Relaxed crystal structures

KSr4B3N6 (Im-3m), relaxed in r2SCAN:
{"group": "Im-3m", "cell": {"a": 7.736}, "sites": [["K", "2a", 0, 0, 0], ["Sr", "8c", 0.25, 0.25, 0.25], ["B", "6b", 0, 0.5, 0.5], ["N", "12e", 0.3273, 0, 0]]}

LiSr4Al3N6 (Im-3m), relaxed in r2SCAN:
{"group": "Im-3m", "cell": {"a": 7.955}, "sites": [["Li", "2a", 0, 0, 0], ["Sr", "8c", 0.25, 0.25, 0.25], ["Al", "6b", 0, 0.5, 0.5], ["N", "12e", 0.2848, 0, 0]]}

LiBe4Al3N6 (P-3m1), relaxed in r2SCAN:
{"group": "P-3m1", "cell": {"a": 2.95, "c": 15.281}, "sites": [["Li", "1a", 0, 0, 0], ["Al", "1b", 0, 0, 0.5], ["Al", "2d", "2/3", "1/3", 0.1383], ["Be", "2d", "1/3", "2/3", 0.268], ["Be", "2d", "2/3", "1/3", 0.3741], ["N", "2d", "1/3", "2/3", 0.0995], ["N", "2d", "2/3", "1/3", 0.2661], ["N", "2d", "1/3", "2/3", 0.4231]]}

LiBe4B3N6 (P-3m1), relaxed in r2SCAN:
{"group": "P-3m1", "cell": {"a": 2.77, "c": 14.724}, "sites": [["Li", "1a", 0, 0, 0], ["B", "1b", 0, 0, 0.5], ["B", "2d", "2/3", "1/3", 0.1358], ["Be", "2c", 0, 0, 0.253], ["Be", "2d", "2/3", "1/3", 0.3677], ["N", "2d", "1/3", "2/3", 0.1055], ["N", "2d", "2/3", "1/3", 0.2519], ["N", "2c", 0, 0, 0.41]]}

LiMg4B3N6 (Im-3m), relaxed in r2SCAN:
{"group": "Im-3m", "cell": {"a": 6.625}, "sites": [["Li", "2a", 0, 0, 0], ["Mg", "8c", 0.25, 0.25, 0.25], ["B", "6b", 0, 0.5, 0.5], ["N", "12e", 0.3019, 0, 0]]}
